Relaxed crystal structures

Ba3Mg26P6 (P4/mmm), relaxed in r2SCAN:
{"group": "P4/mmm", "cell": {"a": 4.322, "c": 43.502}, "sites": [["Ba", "1a", 0, 0, 0], ["P", "2h", 0.5, 0.5, 0.0432], ["Mg", "4i", 0, 0.5, 0.0762], ["P", "2g", 0, 0, 0.1093], ["Ba", "2h", 0.5, 0.5, 0.1523], ["P", "2g", 0, 0, 0.1951], ["Mg", "4i", 0, 0.5, 0.2297], ["Mg", "2g", 0, 0, 0.2861], ["Mg", "2h", 0.5, 0.5, 0.2838], ["Mg", "4i", 0, 0.5, 0.3388], ["Mg", "2g", 0, 0, 0.3925], ["Mg", "2h", 0.5, 0.5, 0.3927], ["Mg", "4i", 0, 0.5, 0.4464], ["Mg", "1b", 0, 0, 0.5], ["Mg", "1d", 0.5, 0.5, 0.5]]}

Ba5Mg44P10 (Cmmm), relaxed in r2SCAN:
{"group": "Cmmm", "cell": {"a": 4.33, "b": 146.022, "c": 4.331}, "sites": [["Ba", "2a", 0, 0, 0], ["Ba", "4j", 0, 0.4547, 0.5], ["Ba", "4i", 0, 0.0906, 0], ["P", "4j", 0, 0.4871, 0.5], ["P", "4i", 0, 0.0325, 0], ["P", "4i", 0, 0.0582, 0], ["P", "4j", 0, 0.4222, 0.5], ["P", "4j", 0, 0.3966, 0.5], ["Mg", "4j", 0, 0.0227, 0.5], ["Mg", "4i", 0, 0.4773, 0], ["Mg", "4j", 0, 0.068, 0.5], ["Mg", "4i", 0, 0.432, 0], ["Mg", "4j", 0, 0.1136, 0.5], ["Mg", "4i", 0, 0.3864, 0], ["Mg", "4i", 0, 0.1297, 0], ["Mg", "4j", 0, 0.3696, 0.5], ["Mg", "4j", 0, 0.1461, 0.5], ["Mg", "4i", 0, 0.3539, 0], ["Mg", "4i", 0, 0.1622, 0], ["Mg", "4j", 0, 0.3379, 0.5], ["Mg", "4j", 0, 0.1782, 0.5], ["Mg", "4i", 0, 0.3219, 0], ["Mg", "4i", 0, 0.1941, 0], ["Mg", "4j", 0, 0.3059, 0.5], ["Mg", "4j", 0, 0.2101, 0.5], ["Mg", "4i", 0, 0.2899, 0], ["Mg", "4i", 0, 0.2261, 0], ["Mg", "4j", 0, 0.2739, 0.5], ["Mg", "4j", 0, 0.242, 0.5], ["Mg", "4i", 0, 0.258, 0]]}

Ba5Zn44P10 (Cmmm), relaxed in r2SCAN:
{"group": "Cmmm", "cell": {"a": 3.923, "b": 131.479, "c": 3.938}, "sites": [["Ba", "2a", 0, 0, 0], ["Ba", "4j", 0, 0.4491, 0.5], ["Ba", "4i", 0, 0.1018, 0], ["P", "4j", 0, 0.4856, 0.5], ["P", "4i", 0, 0.0366, 0], ["P", "4i", 0, 0.0654, 0], ["P", "4j", 0, 0.4124, 0.5], ["P", "4j", 0, 0.3836, 0.5], ["Zn", "4j", 0, 0.0255, 0.5], ["Zn", "4i", 0, 0.4745, 0], ["Zn", "4j", 0, 0.0764, 0.5], ["Zn", "4i", 0, 0.4235, 0], ["Zn", "4j", 0, 0.1279, 0.5], ["Zn", "4i", 0, 0.3722, 0], ["Zn", "4i", 0, 0.1419, 0], ["Zn", "4j", 0, 0.3567, 0.5], ["Zn", "4j", 0, 0.1569, 0.5], ["Zn", "4i", 0, 0.3431, 0], ["Zn", "4i", 0, 0.1713, 0], ["Zn", "4j", 0, 0.329, 0.5], ["Zn", "4j", 0, 0.1855, 0.5], ["Zn", "4i", 0, 0.3145, 0], ["Zn", "4i", 0, 0.1998, 0], ["Zn", "4j", 0, 0.3, 0.5], ["Zn", "4j", 0, 0.2143, 0.5], ["Zn", "4i", 0, 0.2857, 0], ["Zn", "4i", 0, 0.2285, 0], ["Zn", "4j", 0, 0.2714, 0.5], ["Zn", "4j", 0, 0.2429, 0.5], ["Zn", "4i", 0, 0.2572, 0]]}

BaCu2P2 (I4/mmm), relaxed in PBEsol:
{"group": "I4/mmm", "cell": {"a": 3.955, "c": 11.782}, "sites": [["Ba", "2a", 0, 0, 0], ["Cu", "4d", 0, 0.5, 0.25], ["P", "4e", 0, 0, 0.354]]}

BaCu9P2 (I4/mmm), relaxed in r2SCAN:
{"group": "I4/mmm", "cell": {"a": 4.014, "c": 87.905}, "sites": [["Cu", "2a", 0, 0, 0], ["Cu", "2b", 0, 0, 0.5], ["Cu", "8g", 0, 0.5, 0.0162], ["Cu", "4e", 0, 0, 0.0324], ["Cu", "4e", 0, 0, 0.4676], ["Cu", "8g", 0, 0.5, 0.0486], ["Cu", "4e", 0, 0, 0.0649], ["Cu", "4e", 0, 0, 0.4352], ["Cu", "8g", 0, 0.5, 0.0811], ["Cu", "4e", 0, 0, 0.0975], ["Cu", "4e", 0, 0, 0.403], ["Cu", "8g", 0, 0.5, 0.1143], ["P", "4e", 0, 0, 0.1265], ["Ba", "4e", 0, 0, 0.3516], ["P", "4e", 0, 0, 0.1682], ["Cu", "8g", 0, 0.5, 0.1821], ["P", "4e", 0, 0, 0.3041], ["Ba", "4e", 0, 0, 0.216], ["P", "4e", 0, 0, 0.2638], ["Cu", "4d", 0, 0.5, 0.25]]}

Ba5Cu42P10 (P4/mmm), relaxed in r2SCAN:
{"group": "P4/mmm", "cell": {"a": 4.016, "c": 52.734}, "sites": [["Ba", "1a", 0, 0, 0], ["P", "2h", 0.5, 0.5, 0.0336], ["Cu", "4i", 0, 0.5, 0.0567], ["P", "2g", 0, 0, 0.0797], ["Ba", "2h", 0.5, 0.5, 0.1134], ["P", "2g", 0, 0, 0.147], ["Cu", "4i", 0, 0.5, 0.1699], ["P", "2h", 0.5, 0.5, 0.1931], ["Ba", "2g", 0, 0, 0.226], ["P", "2h", 0.5, 0.5, 0.2625], ["Cu", "4i", 0, 0.5, 0.2829], ["Cu", "2h", 0.5, 0.5, 0.3109], ["Cu", "2g", 0, 0, 0.3115], ["Cu", "4i", 0, 0.5, 0.3382], ["Cu", "2h", 0.5, 0.5, 0.365], ["Cu", "2g", 0, 0, 0.3652], ["Cu", "4i", 0, 0.5, 0.3921], ["Cu", "2h", 0.5, 0.5, 0.4191], ["Cu", "2g", 0, 0, 0.4191], ["Cu", "4i", 0, 0.5, 0.446], ["Cu", "2h", 0.5, 0.5, 0.473], ["Cu", "2g", 0, 0, 0.473], ["Cu", "2e", 0, 0.5, 0.5]]}

Ba5Cu42P10 (P4/mmm), relaxed in r2SCAN:
{"group": "P4/mmm", "cell": {"a": 4.055, "c": 52.206}, "sites": [["Ba", "1a", 0, 0, 0], ["P", "2h", 0.5, 0.5, 0.0354], ["Cu", "4i", 0, 0.5, 0.0557], ["Cu", "2g", 0, 0, 0.0839], ["Cu", "2h", 0.5, 0.5, 0.0839], ["Cu", "4i", 0, 0.5, 0.112], ["P", "2h", 0.5, 0.5, 0.1323], ["Ba", "2g", 0, 0, 0.1677], ["P", "2h", 0.5, 0.5, 0.2033], ["Cu", "4i", 0, 0.5, 0.2235], ["Cu", "2g", 0, 0, 0.2516], ["Cu", "2h", 0.5, 0.5, 0.2516], ["Cu", "4i", 0, 0.5, 0.2798], ["P", "2h", 0.5, 0.5, 0.2998], ["Ba", "2g", 0, 0, 0.3357], ["P", "2h", 0.5, 0.5, 0.3708], ["Cu", "4i", 0, 0.5, 0.3916], ["Cu", "2g", 0, 0, 0.4201], ["Cu", "2h", 0.5, 0.5, 0.4193], ["Cu", "4i", 0, 0.5, 0.4465], ["Cu", "2g", 0, 0, 0.4733], ["Cu", "2h", 0.5, 0.5, 0.4731], ["Cu", "2e", 0, 0.5, 0.5]]}

Ba5Cu42P10 (Pmm2), relaxed in r2SCAN:
{"group": "Pmm2", "cell": {"a": 4.143, "b": 48.262, "c": 4.234}, "sites": [["Ba", "1a", 0, 0, 0], ["P", "2h", 0.5, 0.0373, 0.4969], ["Cu", "2g", 0, 0.0594, 0.504], ["Cu", "2h", 0.5, 0.0599, -0.0033], ["P", "2g", 0, 0.088, -0.001], ["Ba", "2h", 0.5, 0.1124, 0.4979], ["P", "2g", 0, 0.136, -0.003], ["Cu", "2g", 0, 0.165, 0.4953], ["Cu", "2h", 0.5, 0.1644, -0.0009], ["P", "2h", 0.5, 0.1875, 0.4986], ["Ba", "2g", 0, 0.2231, -0.0039], ["P", "2h", 0.5, 0.2636, 0.4398], ["Cu", "2g", 0, 0.2835, 0.5396], ["Cu", "2h", 0.5, 0.284, 0.9363], ["Cu", "2g", 0, 0.3127, 0.051], ["Cu", "2h", 0.5, 0.3128, 0.4248], ["Cu", "2g", 0, 0.3394, 0.5604], ["Cu", "2h", 0.5, 0.3394, 0.9216], ["Cu", "2g", 0, 0.3662, 0.0641], ["Cu", "2h", 0.5, 0.3662, 0.4209], ["Cu", "2g", 0, 0.3931, 0.5659], ["Cu", "2h", 0.5, 0.393, 0.9203], ["Cu", "2g", 0, 0.4197, 0.0669], ["Cu", "2h", 0.5, 0.4199, 0.4197], ["Cu", "2g", 0, 0.4466, 0.5678], ["Cu", "2h", 0.5, 0.4465, 0.9192], ["Cu", "2g", 0, 0.4732, 0.0681], ["Cu", "2h", 0.5, 0.4733, 0.4188], ["Cu", "1b", 0, 0.5, 0.5685], ["Cu", "1d", 0.5, 0.5, 0.919]]}
